Relaxed structures from a DFT study of these cases:
- the sublimation In2(CH2SiMe3)4(OSiMe3)2(s) → In2(CH2SiMe3)4(OSiMe3)2(g) (CH2SiMe3 has SMILES C[Si](C)(C)[CH2-]); molecular crystal, 2 formula units per primitive cell
- the sublimation 1/2 In2(CH2SiMe3)4(OSiMe3)2(s) → InC11H31OSi3(g) (CH2SiMe3 has SMILES C[Si](C)(C)[CH2-]); molecular crystal, 2 formula units per primitive cell
- solid In2(CH2SiMe3)4(OSiMe3)2 (CH2SiMe3 has SMILES C[Si](C)(C)[CH2-]); molecular crystal, 2 formula units per primitive cell
- gaseous In2(CH2SiMe3)4(OSiMe3)2 (CH2SiMe3 has SMILES C[Si](C)(C)[CH2-]); 2 formula units per primitive cell
- gaseous InC11H31OSi3, the monomer of In2(CH2SiMe3)4(OSiMe3)2 (CH2SiMe3 has SMILES C[Si](C)(C)[CH2-]); 2 formula units per primitive cell

They can include metastable forms, forms that only their symmetry keeps from distorting, and reference structures, such as a clean host or a free molecule. Many lattices were held, and may come from another functional.

The crystal (InC11H31OSi3), relaxed in rev-vdW-DF2 with the lattice free:
{"group": "P-1", "cell": {"a": 9.791, "b": 11.771, "c": 17.343, "alpha": 103.17, "beta": 93.47, "gamma": 95.88}, "sites": [["C", "2i", 0.0249, 0.6038, 0.7568], ["C", "2i", 0.0306, 0.7304, 0.5678], ["C", "2i", 0.0689, 0.2928, 0.6058], ["C", "2i", 0.079, 0.4195, 0.0832], ["C", "2i", 0.0845, 0.1336, 0.9144], ["C", "2i", 0.101, 0.9093, 0.2424], ["C", "2i", 0.1277, 0.9347, 0.7753], ["C", "2i", 0.133, 0.0853, 0.1364], ["C", "2i", 0.1567, 0.4473, 0.8535], ["C", "2i", 0.1755, 0.8906, 0.473], ["C", "2i", 0.2089, 0.6255, 0.4375], ["C", "2i", 0.2767, 0.8083, 0.9631], ["C", "2i", 0.3371, 0.6869, 0.0973], ["C", "2i", 0.3532, 0.2212, 0.7282], ["C", "2i", 0.3559, 0.2944, 0.3648], ["C", "2i", 0.3883, 0.4585, 0.2505], ["C", "2i", 0.3912, 0.5209, 0.6128], ["C", "2i", 0.4208, 0.7344, 0.7547], ["C", "2i", 0.4491, 0.1738, 0.5607], ["C", "2i", 0.4567, 0.3083, 0.0291], ["C", "2i", 0.4883, 0.0799, 0.9089], ["C", "2i", 0.4992, 0.9976, 0.3332], ["H", "2i", 0.0087, 0.3397, 0.0547], ["H", "2i", 0.0128, 0.1873, 0.9487], ["H", "2i", 0.0268, 0.3563, 0.4346], ["H", "2i", 0.0285, 0.8672, 0.2769], ["H", "2i", 0.0376, 0.2023, 0.4104], ["H", "2i", 0.042, 0.2893, 0.666], ["H", "2i", 0.0693, 0.5607, 0.7023], ["H", "2i", 0.0699, 0.3619, 0.2612], ["H", "2i", 0.0795, 0.1328, 0.0981], ["H", "2i", 0.0803, 0.8617, 0.7264], ["H", "2i", 0.0887, 0.4743, 0.0396], ["H", "2i", 0.0981, 0.6808, 0.7871], ["H", "2i", 0.1029, 0.9564, 0.4883], ["H", "2i", 0.1197, 0.7428, 0.6122], ["H", "2i", 0.1219, 0.3813, 0.609], ["H", "2i", 0.1402, 0.3901, 0.8952], ["H", "2i", 0.1413, 0.0927, 0.9557], ["H", "2i", 0.143, 0.2294, 0.5872], ["H", "2i", 0.1602, 0.1939, 0.8939], ["H", "2i", 0.1632, 0.5395, 0.4455], ["H", "2i", 0.1731, 0.975, 0.2858], ["H", "2i", 0.1812, 0.3922, 0.0947], ["H", "2i", 0.1888, 0.1517, 0.1869], ["H", "2i", 0.1893, 0.8976, 0.8167], ["H", "2i", 0.1993, 0.9921, 0.75], ["H", "2i", 0.2011, 0.3968, 0.8015], ["H", "2i", 0.2059, 0.865, 0.9958], ["H", "2i", 0.2106, 0.0396, 0.1019], ["H", "2i", 0.2147, 0.7264, 0.9298], ["H", "2i", 0.2154, 0.8979, 0.416], ["H", "2i", 0.2343, 0.5215, 0.8834], ["H", "2i", 0.2506, 0.1716, 0.7082], ["H", "2i", 0.2627, 0.914, 0.5193], ["H", "2i", 0.266, 0.6127, 0.0608], ["H", "2i", 0.279, 0.231, 0.3232], ["H", "2i", 0.2992, 0.3565, 0.4046], ["H", "2i", 0.3059, 0.6494, 0.4766], ["H", "2i", 0.3117, 0.3995, 0.2061], ["H", "2i", 0.3159, 0.5672, 0.5859], ["H", "2i", 0.3204, 0.8528, 0.9191], ["H", "2i", 0.3329, 0.4578, 0.6404], ["H", "2i", 0.3463, 0.3129, 0.7247], ["H", "2i", 0.3492, 0.1227, 0.5355], ["H", "2i", 0.3512, 0.6882, 0.7883], ["H", "2i", 0.3578, 0.7817, 0.7207], ["H", "2i", 0.3746, 0.3296, 0.9901], ["H", "2i", 0.3762, 0.2215, 0.7913], ["H", "2i", 0.401, 0.9483, 0.6453], ["H", "2i", 0.4068, 0.2575, 0.0682], ["H", "2i", 0.4087, 0.0921, 0.8648], ["H", "2i", 0.4095, 0.245, 0.4018], ["H", "2i", 0.4152, 0.6482, 0.1286], ["H", "2i", 0.4211, 0.0344, 0.3717], ["H", "2i", 0.4357, 0.0325, 0.9488], ["H", "2i", 0.4412, 0.978, 0.1231], ["H", "2i", 0.4413, 0.2658, 0.5584], ["H", "2i", 0.4431, 0.4698, 0.564], ["H", "2i", 0.4595, 0.5045, 0.2174], ["H", "2i", 0.4719, 0.8592, 0.4783], ["H", "2i", 0.4721, 0.0083, 0.2728], ["H", "2i", 0.4917, 0.8005, 0.7984], ["H", "2i", 0.4924, 0.6079, 0.9329], ["In", "2i", 0.2218, 0.7694, 0.1937], ["In", "2i", 0.275, 0.592, 0.318], ["O", "2i", 0.1188, 0.613, 0.2265], ["O", "2i", 0.3583, 0.7623, 0.2987], ["Si", "2i", 0.0068, 0.9807, 0.1726], ["Si", "2i", 0.0084, 0.4994, 0.1762], ["Si", "2i", 0.088, 0.7381, 0.467], ["Si", "2i", 0.417, 0.7761, 0.0317], ["Si", "2i", 0.4818, 0.3739, 0.3112], ["Si", "2i", 0.4905, 0.1604, 0.6653]]}

A free molecule (22 C, 62 H, 2 In, 2 O and 6 Si atoms), relaxed in rev-vdW-DF2:
94
pbc="F F F"
H -3.472 -1.396 1.649
H -3.566 -3.161 1.447
H -3.278 -2.118 0.035
H -1.295 -1.631 3.786
H 0.187 -2.573 3.48
H -1.38 -3.398 3.665
H -0.65 -3.847 -0.562
H -1.004 -4.818 0.882
H 0.576 -4.01 0.722
H -0.716 3.103 -2.636
H -0.425 4.698 -1.912
H -1.516 3.542 -1.107
H 2.232 2.346 -2.736
H 3.296 2.605 -1.331
H 2.599 3.998 -2.196
H 2.033 3.632 1.401
H 1.442 5.05 0.505
H 0.304 4.07 1.449
H -1.652 0.59 4.91
H -3.29 0.108 4.398
H -3.075 1.273 5.724
H -5.18 2.293 3.086
H -4.533 3.905 2.71
H -4.81 3.431 4.404
H -0.521 3.377 4.221
H -1.876 4.136 5.086
H -1.535 4.592 3.403
H 3.944 -0.537 5.017
H 5.294 -0.423 3.862
H 4.523 1.057 4.481
H 2.077 -1.889 1.412
H 2.54 -2.431 3.046
H 3.786 -2.233 1.793
H 3.146 0.967 0.419
H 4.789 0.505 0.943
H 4.044 2 1.557
H -1.375 -3.216 -2.822
H -2.828 -3.567 -3.779
H -2.979 -3.183 -2.052
H -4.623 0.315 -3.894
H -4.899 -1.363 -4.422
H -5.01 -0.94 -2.696
H -0.656 -0.951 -4.984
H -1.866 0.303 -5.333
H -2.145 -1.374 -5.855
H 1.378 0.216 -4.413
H 2.666 -0.403 -5.468
H 3.081 0.588 -4.053
H 4.492 -3.217 -2.771
H 5 -1.52 -2.925
H 4.716 -2.5 -4.385
H 0.449 -2.858 -4.216
H 1.56 -4.048 -3.502
H 1.875 -3.395 -5.126
H -2.113 2.601 1.1
H -2.811 1.001 1.423
H 1.648 1.785 3.611
H 1.058 0.192 4.106
H -2.532 0.002 -1.17
H -1.843 1.033 -2.434
H 2.698 -0.76 -1.088
H 1.943 -2.364 -1.037
O -0.416 -1.035 0.808
O 0.595 1.394 -0.204
C -3.044 -2.253 1.102
C -0.887 -2.503 3.249
C -0.504 -3.9 0.529
C -0.577 3.631 -1.678
C 2.394 2.973 -1.844
C 1.193 4.016 0.799
C -2.679 0.958 4.745
C -4.47 3.066 3.421
C -1.555 3.744 4.107
C 4.328 0.024 4.15
C 2.85 -1.807 2.192
C 3.838 0.954 1.275
C -2.429 -2.93 -2.973
C -4.455 -0.74 -3.627
C -1.737 -0.752 -5.041
C 2.4 -0.198 -4.418
C 4.354 -2.298 -3.363
C 1.509 -3.136 -4.119
C -2.142 1.777 1.835
C 1.479 0.754 3.252
C -1.899 -0.009 -2.075
C 1.986 -1.421 -1.611
Si -1.19 -2.383 1.399
Si 0.891 2.948 -0.721
Si -2.714 2.382 3.507
Si 3.103 -0.015 2.714
Si -2.617 -1.104 -3.411
Si 2.548 -1.756 -3.364
In -0.145 0.895 1.813
In 0.069 -0.467 -1.277

A free molecule (22 C, 62 H, 2 In, 2 O and 6 Si atoms), relaxed in rev-vdW-DF2:
94
pbc="F F F"
H -1.181 1.203 3.738
H -1.148 2.979 3.842
H 0.3 2.091 3.312
H -3.697 3 2.037
H -3.649 1.23 1.935
H -3.681 2.206 0.443
H 0.292 3.893 0.664
H -1.168 4.704 1.265
H -1.181 3.932 -0.34
H 1.096 -2.417 -3.485
H 2.14 -3.761 -2.957
H 2.611 -2.085 -2.607
H -0.282 -5.048 -1.477
H -1.353 -3.697 -1.913
H -1.145 -4.165 -0.204
H 2.331 -4.535 0.062
H 2.951 -2.889 0.312
H 1.58 -3.477 1.283
H -4.582 -1.093 2.277
H -3.934 -0.612 3.866
H -5.152 -1.902 3.752
H -2.188 -2.693 5.498
H -1.736 -4.242 4.752
H -3.422 -3.95 5.243
H -3.765 -3.773 0.969
H -4.38 -4.646 2.39
H -2.714 -4.921 1.835
H -5.547 0.161 -3.149
H -4.592 0.19 -4.652
H -4.96 -1.361 -3.858
H -1.841 1.8 -1.77
H -3.568 2.196 -1.966
H -2.503 2.147 -3.389
H -0.77 -0.945 -3.055
H -1.551 -0.479 -4.592
H -1.937 -2.042 -3.833
H 3.821 3.9 2.267
H 2.181 3.352 2.674
H 2.697 3.439 0.973
H 4.581 0.068 4.015
H 4.977 1.793 4.213
H 3.337 1.205 4.581
H 4.936 1.386 -0.068
H 5.585 0.188 1.073
H 5.974 1.911 1.274
H 4.177 0.194 -2.017
H 4.948 0.902 -3.452
H 3.574 -0.208 -3.644
H 1.762 3.473 -4.773
H 1.976 1.796 -5.323
H 3.373 2.897 -5.266
H 4.493 3.849 -2.572
H 3.877 3.237 -1.024
H 2.895 4.364 -1.987
H -0.56 -2.706 2.219
H -0.968 -1.167 3.001
H -3.619 -2.071 -1.158
H -4.173 -0.546 -0.452
H 1.561 0.081 2.354
H 2.799 -0.817 1.459
H 0.597 0.901 -2.779
H 0.552 2.483 -1.981
O -0.806 0.953 0.582
O 0.247 -1.363 -0.626
C -0.8 2.116 3.251
C -3.276 2.156 1.465
C -0.808 3.833 0.693
C 1.75 -2.769 -2.672
C -0.62 -4.045 -1.167
C 2.031 -3.496 0.277
C -4.262 -1.474 3.261
C -2.528 -3.477 4.803
C -3.49 -4.15 1.969
C -4.697 -0.307 -3.673
C -2.717 1.663 -2.422
C -1.712 -0.983 -3.624
C 3.03 3.182 1.992
C 4.19 1.091 3.892
C 5.174 1.208 0.992
C 3.978 0.606 -3.021
C 2.445 2.609 -4.746
C 3.584 3.506 -2.05
C -1.37 -1.968 2.358
C -3.338 -1.013 -1.006
C 2.352 0.184 1.59
C 1.179 1.589 -2.141
Si -1.398 2.228 1.47
Si 0.839 -2.864 -1.033
Si -2.892 -2.761 3.097
Si -3.11 -0.164 -2.662
Si 3.668 1.409 2.108
Si 2.786 2.068 -2.971
In -1.679 -1.051 0.401
In 1.223 0.581 -0.222

A free molecule (11 C, 31 H, 1 In, 1 O and 3 Si atoms), relaxed in rev-vdW-DF2:
47
pbc="F F F"
H 1.35 1.153 2.823
H 0.656 2.708 3.33
H 1.343 2.538 1.701
H -1.315 -0.295 3.538
H -2.856 0.277 2.857
H -2.007 1.254 4.081
H -1.359 3.601 0.554
H -2.021 3.721 2.202
H -2.886 2.785 0.958
H 0.256 -2.019 2.145
H 1.459 -1.308 3.24
H 1.31 -3.076 3.116
H 4.51 -1.478 2.581
H 5.063 -2.364 1.141
H 4.366 -3.252 2.518
H 1.216 -3.626 -0.375
H 2.368 -4.587 0.572
H 2.936 -3.645 -0.825
H -2.745 -0.508 -5.047
H -2.868 1.26 -5.206
H -1.326 0.44 -5.549
H -2.925 0.707 -0.923
H -3.837 -0.246 -2.126
H -3.866 1.532 -2.2
H -0.531 2.46 -1.825
H -1.338 3.111 -3.264
H 0.199 2.237 -3.443
H 3.205 -0.583 -0.656
H 2.604 0.311 0.773
H 0.136 -1.059 -3.35
H -1.195 -1.699 -2.359
O -0.816 0.509 0.522
In 0.503 -0.361 -0.761
C 0.759 2.017 2.478
C -1.862 0.601 3.204
C -1.887 3.042 1.344
C 1.28 -2.138 2.537
C 4.284 -2.33 1.919
C 2.242 -3.635 0.031
C -2.206 0.439 -4.886
C -3.228 0.661 -1.981
C -0.753 2.257 -2.886
C 2.452 -0.584 0.149
C -0.595 -0.796 -2.569
Si -0.935 1.491 1.83
Si 2.567 -2.162 1.163
Si -1.705 0.638 -3.079

A free molecule (11 C, 31 H, 1 In, 1 O and 3 Si atoms), relaxed in rev-vdW-DF2:
47
pbc="F F F"
H 3.343 -1.632 -2.859
H 3.344 -0.376 -4.122
H 2.057 -1.608 -4.088
H 3.461 1.827 -1.941
H 3.438 0.597 -0.653
H 2.227 1.902 -0.662
H -0.127 0.652 -4.023
H 1.199 1.834 -4.115
H -0.004 1.956 -2.814
H -2.285 0.586 2.263
H -3.993 0.781 1.804
H -3.121 2.118 2.587
H -4.758 2.826 -0.489
H -3.472 3.656 -1.394
H -3.795 4.098 0.3
H -0.042 2.045 0.679
H -0.826 3.603 1.009
H -0.451 3.134 -0.664
H 0.511 -4.419 3.424
H 1.628 -3.265 4.191
H -0.128 -2.981 4.254
H 2.238 -2.463 -0.009
H 2.118 -4.08 0.74
H 3.187 -2.851 1.457
H 1.268 0.029 1.495
H 1.951 -0.424 3.068
H 0.209 -0.11 2.932
H -2.128 0.844 -2.053
H -3.435 0.048 -1.127
H -1.7 -2.547 1.697
H -0.827 -3.525 0.493
O 0.762 -0.822 -1.349
In -1.036 -0.99 -0.414
C 2.697 -0.97 -3.456
C 2.799 1.215 -1.305
C 0.581 1.244 -3.419
C -3.022 1.3 1.856
C -3.747 3.253 -0.406
C -0.802 2.753 0.308
C 0.691 -3.349 3.616
C 2.22 -3.003 0.951
C 1.075 -0.554 2.412
C -2.444 0.525 -1.048
C -0.813 -2.568 1.043
Si 1.657 0.13 -2.339
Si -2.504 1.959 0.166
Si 0.797 -2.377 2.004
